Relaxed structures: CdS0.0625Te0.9375/CdSe0.4375Te0.5625 on CdTe(001)

Each layer is strained to the substrate's lattice, and an alloy is one quasirandom cell.

A superlattice of the two layers (Cd48S2Se9Te37), relaxed in r2SCAN:
96
Lattice="9.232 0 0 0 9.232 0 0 0 37.4619" pbc="T T T"
Cd 0.039 4.539 0.739
Cd 4.58 4.605 0.791
Cd 0.159 0.06 0.928
Cd 4.448 0.009 0.981
Te 6.94 4.601 2.342
S 2.289 0.014 2.411
Te 6.936 0.015 2.369
Te 2.293 4.6 2.419
Cd 2.292 7.08 3.841
Cd 2.306 2.149 3.872
Cd 6.925 2.309 3.989
Cd 6.94 6.924 3.954
Te 4.586 2.289 5.547
Te 0.031 6.944 5.542
Te 4.588 6.943 5.511
Te 0.03 2.289 5.554
Cd 4.606 4.626 7.14
Cd 0.013 4.619 7.152
Cd 4.622 9.222 7.176
Cd 9.228 9.229 7.19
Te 2.312 4.617 8.784
Te 6.923 4.617 8.791
Te 2.312 9.23 8.793
Te 6.922 9.23 8.801
Cd 2.308 2.314 10.403
Cd 6.926 2.298 10.437
Cd 2.309 6.917 10.403
Cd 6.925 6.933 10.437
Te 4.598 2.28 12.044
Te 0.021 6.951 12.044
Te 4.598 6.951 12.043
Te 0.021 2.281 12.052
Cd 0.004 4.62 13.622
Cd 4.614 4.616 13.612
Cd 4.457 -0.001 13.717
Cd 0.162 9.227 13.725
Te 6.921 9.223 15.149
Te 2.314 4.624 15.226
Te 6.92 4.626 15.238
S 2.314 9.226 15.171
Cd 2.31 2.139 16.622
Cd 2.335 7.096 16.653
Cd 6.925 2.268 16.79
Cd 6.895 6.967 16.825
Te 0.053 2.254 18.322
Te 4.566 2.251 18.329
Te 0.05 6.984 18.323
Te 4.561 6.979 18.396
Cd 0.028 4.621 19.861
Cd 4.593 4.586 19.915
Cd 0.081 0 20.023
Cd 4.53 0.032 20.071
Se 2.288 0.026 21.539
Te 2.289 4.6 21.525
Te 6.946 4.596 21.5
Te 6.941 0.022 21.569
Cd 2.302 7.02 22.989
Cd 2.226 2.224 23.066
Cd 6.929 6.909 23.13
Cd 7.019 2.323 23.203
Se 0.057 2.3 24.631
Te 4.571 2.3 24.65
Te 0.053 6.932 24.677
Te 4.563 6.933 24.671
Cd 0.105 0.112 26.166
Cd 0.114 4.504 26.15
Cd 4.507 0.01 26.288
Cd 4.497 4.607 26.267
Se 2.266 0.035 27.736
Te 6.959 0.037 27.697
Se 2.266 4.583 27.73
Te 6.957 4.581 27.695
Cd 2.211 6.92 29.072
Cd 2.296 2.314 29.173
Cd 7.032 6.931 29.244
Cd 6.928 2.301 29.349
Se 0.049 2.3 30.642
Se 4.562 2.295 30.628
Se 0.058 6.936 30.654
Te 4.569 6.932 30.65
Cd 0.101 0.01 32.049
Cd 0.009 4.612 32.007
Cd 4.607 4.504 32.118
Cd 4.506 0.107 32.159
Se 2.266 0.048 33.617
Te 6.956 0.045 33.588
Te 2.269 4.575 33.67
Te 6.96 4.571 33.683
Cd 2.303 7.034 35.058
Cd 2.174 2.203 35.207
Cd 6.926 6.967 35.192
Cd 7.059 2.257 35.336
Te 4.573 2.243 36.729
Te 4.567 6.984 36.742
Se 0.049 2.241 36.819
Te 0.048 6.979 36.753
